Relaxed surfaces of ScZrCo2Si2 (P21/m)

Miller indices refer to the conventional cell with roughly a = 6.4 Å, b = 4.0 Å, c = 6.9 Å, beta = 89.8°. A slab's termination, or an adsorbate's site, needn't be the most stable one. Unless it was free, the lattice is the bulk crystal's, which may come from another functional.

A (10-1) slab (8 Co, 4 Sc, 8 Si and 4 Zr atoms), relaxed in RPBE:
24
Lattice="3.9478 0 0 0 9.539 0 0 0 22.8237" pbc="T T F"
Sc 2.961 3.627 7.647
Si 0.987 5.757 7.601
Zr 0.987 8.563 7.618
Co 2.961 0.713 8.241
Si 0.987 1.849 8.441
Co 2.961 6.195 8.618
Co 0.987 4.154 9.316
Si 2.961 8.407 9.525
Co 0.987 0.025 10.073
Zr 2.961 1.994 10.535
Si 2.961 4.783 10.517
Sc 0.987 6.733 10.509
Si 0.987 1.157 12.307
Zr 0.987 3.945 12.289
Sc 2.961 8.746 12.315
Co 2.961 5.914 12.751
Si 0.987 7.071 13.299
Co 2.961 1.785 13.508
Co 0.987 9.283 14.206
Si 2.961 4.091 14.383
Co 0.987 5.227 14.583
Si 2.961 0.183 15.223
Sc 0.987 2.312 15.176
Zr 2.961 6.915 15.205

A (10-1) slab with N added as an adsorbate (16 Co, 1 N, 8 Sc, 16 Si and 8 Zr atoms), relaxed in RPBE with the first 24 atoms held:
49
Lattice="7.8956 0 0 0 9.539 0 0 0 22.8237" pbc="T T F"
Sc 2.961 3.627 6.397
Sc 6.909 3.627 6.397
Si 0.987 5.757 6.351
Si 4.935 5.757 6.351
Zr 0.987 8.563 6.368
Zr 4.935 8.563 6.368
Co 2.961 0.713 6.991
Co 6.909 0.713 6.991
Si 0.987 1.849 7.191
Si 4.935 1.849 7.191
Co 2.961 6.195 7.368
Co 6.909 6.195 7.368
Co 0.987 4.154 8.066
Co 4.935 4.154 8.066
Si 2.961 8.407 8.275
Si 6.909 8.407 8.275
Co 0.987 0.025 8.823
Co 4.935 0.025 8.823
Zr 2.961 1.994 9.285
Zr 6.909 1.994 9.285
Si 2.961 4.783 9.267
Si 6.909 4.783 9.267
Sc 0.987 6.733 9.259
Sc 4.935 6.733 9.259
Si 4.935 1.139 11.044
Si 0.987 1.16 11.042
Zr 4.935 3.932 11.029
Zr 0.987 3.964 11.044
Sc 2.947 8.727 11.094
Sc 6.922 8.728 11.094
Co 2.96 5.913 11.502
Co 6.909 5.913 11.502
Si 4.935 7.011 11.952
Co 2.965 1.793 12.209
Co 6.905 1.793 12.21
Si 0.987 7.053 12.212
Co 0.987 9.324 12.946
Co 4.935 9.254 12.968
Si 2.953 4.087 13.087
Si 6.916 4.087 13.087
Co 0.987 5.147 13.361
Co 4.935 5.175 13.354
Sc 0.987 2.334 13.947
Sc 4.935 2.302 13.909
Si 2.951 0.267 13.96
Si 6.919 0.267 13.96
Zr 3.207 7.026 14.121
Zr 6.662 7.026 14.121
N 4.935 6.387 14.95

A (10-1) slab with N added as an adsorbate (16 Co, 1 N, 8 Sc, 16 Si and 8 Zr atoms), relaxed in RPBE with the first 24 atoms held:
49
Lattice="7.8956 0 0 0 9.539 0 0 0 22.8237" pbc="T T F"
Sc 2.961 3.627 6.397
Sc 6.909 3.627 6.397
Si 0.987 5.757 6.351
Si 4.935 5.757 6.351
Zr 0.987 8.563 6.368
Zr 4.935 8.563 6.368
Co 2.961 0.713 6.991
Co 6.909 0.713 6.991
Si 0.987 1.849 7.191
Si 4.935 1.849 7.191
Co 2.961 6.195 7.368
Co 6.909 6.195 7.368
Co 0.987 4.154 8.066
Co 4.935 4.154 8.066
Si 2.961 8.407 8.275
Si 6.909 8.407 8.275
Co 0.987 0.025 8.823
Co 4.935 0.025 8.823
Zr 2.961 1.994 9.285
Zr 6.909 1.994 9.285
Si 2.961 4.783 9.267
Si 6.909 4.783 9.267
Sc 0.987 6.733 9.259
Sc 4.935 6.733 9.259
Zr 0.978 3.945 11.037
Zr 4.943 3.946 11.037
Si 0.983 1.172 11.078
Si 4.937 1.172 11.078
Sc 2.96 8.757 11.057
Sc 6.908 8.756 11.061
Co 2.961 5.936 11.467
Co 6.908 5.921 11.485
Si 0.985 7.079 12.034
Si 4.936 7.079 12.036
Co 6.908 1.792 12.24
Co 2.96 1.739 12.299
Co 0.992 9.271 12.938
Co 4.929 9.272 12.939
Si 6.908 4.098 13.142
Si 2.96 4.168 13.08
Co 0.992 5.232 13.31
Co 4.929 5.233 13.311
Si 6.908 0.176 13.927
Zr 6.909 6.928 13.928
Zr 2.959 6.973 13.924
Sc 1.008 2.34 14.013
Sc 4.913 2.34 14.014
Si 2.96 0.174 14.064
N 2.96 1.899 14.541

A (10-1) slab (12 Co, 6 Sc, 12 Si and 6 Zr atoms, net moment 0.8 μB), relaxed in r2SCAN:
36
Lattice="3.977 0 0 0 9.3942 0 0 0 27.423" pbc="T T F"
Sc 2.983 3.503 7.629
Si 0.994 5.573 7.635
Zr 0.994 8.353 7.6
Co 2.983 0.65 8.153
Si 0.994 1.761 8.39
Co 2.983 6.046 8.595
Co 0.994 3.99 9.364
Si 2.983 8.235 9.492
Co 0.994 9.348 10.016
Si 2.983 4.617 10.433
Sc 0.994 6.569 10.412
Zr 2.983 1.77 10.471
Si 0.994 0.979 12.239
Zr 0.994 3.831 12.211
Sc 2.983 8.444 12.341
Co 2.983 5.645 12.659
Si 0.994 6.735 13.238
Co 2.983 1.621 13.271
Si 2.983 3.862 14.185
Co 0.994 8.976 14.152
Co 0.994 4.952 14.764
Sc 0.994 2.153 15.082
Si 2.983 0.224 15.184
Zr 2.983 6.766 15.212
Sc 2.983 4.028 17.011
Si 0.994 5.98 16.99
Zr 0.994 8.828 16.952
Co 2.983 1.25 17.407
Si 0.994 2.362 17.931
Co 2.983 6.607 18.059
Co 0.994 4.551 18.827
Si 2.983 8.836 19.033
Co 0.994 0.553 19.27
Zr 2.983 2.244 19.823
Si 2.983 5.024 19.788
Sc 0.994 7.095 19.794

A (101) slab (12 Co, 6 Sc, 12 Si and 6 Zr atoms, net moment 2.5 μB), relaxed in r2SCAN:
36
Lattice="3.977 0 0 0 9.4806 0 0 0 27.3106" pbc="T T F"
Si 0.994 9.224 7.539
Sc 0.994 6.351 7.553
Zr 2.983 1.819 7.676
Co 2.983 4.62 8.248
Si 0.994 3.615 8.428
Co 2.983 8.749 8.544
Co 0.994 1.318 9.312
Si 2.983 6.507 9.446
Co 0.994 5.414 10.04
Si 2.983 0.686 10.41
Zr 0.994 8.201 10.353
Sc 2.983 3.532 10.462
Sc 0.994 1.481 12.186
Si 0.994 4.333 12.195
Zr 2.983 6.301 12.277
Co 2.983 9.116 12.597
Co 2.983 3.715 13.248
Si 0.994 8.038 13.188
Si 2.983 1.442 14.122
Co 0.994 5.765 14.062
Co 0.994 0.364 14.713
Zr 0.994 3.18 15.034
Si 2.983 5.148 15.115
Sc 2.983 7.999 15.125
Sc 0.994 5.949 16.849
Si 0.994 8.795 16.901
Zr 2.983 1.28 16.957
Co 2.983 4.067 17.27
Si 0.994 2.974 17.865
Co 2.983 8.163 17.999
Co 0.994 0.731 18.767
Si 2.983 5.866 18.883
Co 0.994 4.86 19.063
Zr 0.994 7.662 19.635
Si 2.983 0.257 19.772
Sc 2.983 3.13 19.757

A (100) slab (8 Co, 4 Sc, 8 Si and 4 Zr atoms, net moment 0.9 μB), relaxed in r2SCAN:
24
Lattice="3.977 0 0 0 6.8818 0 0 0 27.7868" pbc="T T F"
Sc 2.983 5.081 7.704
Si 2.983 0.724 8.702
Co 0.994 6.319 8.753
Si 0.994 4.036 9.29
Co 2.983 2.95 9.719
Zr 0.994 1.366 10.499
Zr 2.983 5.485 10.745
Co 0.994 3.864 11.68
Si 2.983 2.691 12.026
Si 0.994 6.162 12.563
Co 2.983 0.431 12.875
Sc 0.994 2.079 13.833
Sc 2.983 4.802 13.954
Co 0.994 6.451 14.911
Si 2.983 0.72 15.224
Si 0.994 4.19 15.761
Co 2.983 3.018 16.107
Zr 0.994 1.397 17.042
Zr 2.983 5.516 17.288
Co 0.994 3.932 18.067
Si 2.983 2.846 18.496
Co 2.983 0.563 19.034
Si 0.994 6.158 19.084
Sc 0.994 1.801 20.082

A (20-1) slab (16 Co, 8 Sc, 16 Si and 8 Zr atoms, net moment 0.1 μB), relaxed in r2SCAN:
48
Lattice="3.977 0 0 0 15.1496 0 0 0 25.9853" pbc="T T F"
Si 0.994 5.486 7.552
Zr 0.994 2.663 7.793
Co 2.983 4.437 7.789
Sc 0.994 10.718 8.039
Co 0.994 7.834 8.189
Si 2.983 8.999 8.574
Si 0.994 0.062 8.658
Sc 2.983 13.318 9.202
Co 2.983 0.851 9.408
Zr 2.983 6.296 9.481
Si 2.983 3.195 9.632
Co 0.994 4.381 9.745
Co 2.983 10.715 10.336
Si 0.994 11.919 10.53
Zr 0.994 8.788 10.554
Co 0.994 14.321 10.82
Sc 0.994 1.917 11
Si 0.994 6.094 11.472
Si 2.983 0.084 11.618
Sc 2.983 4.326 12.213
Co 2.983 7.051 12.243
Si 2.983 9.48 12.37
Zr 2.983 12.53 12.416
Co 0.994 10.69 12.566
Co 2.983 1.76 13.42
Si 0.994 2.97 13.615
Zr 0.994 15.07 13.569
Co 0.994 5.399 13.742
Sc 0.994 8.124 13.772
Si 0.994 12.367 14.367
Si 2.983 6.357 14.513
Sc 2.983 10.534 14.986
Co 2.983 13.279 15.165
Zr 2.983 3.663 15.432
Si 2.983 0.531 15.455
Co 0.994 1.735 15.649
Co 2.983 8.07 16.24
Si 0.994 9.256 16.353
Zr 0.994 6.154 16.504
Co 0.994 11.6 16.578
Sc 0.994 14.282 16.783
Si 2.983 12.389 17.327
Si 0.994 3.451 17.412
Co 2.983 4.616 17.796
Sc 2.983 1.733 17.946
Co 0.994 8.013 18.197
Zr 2.983 9.788 18.192
Si 2.983 6.965 18.433
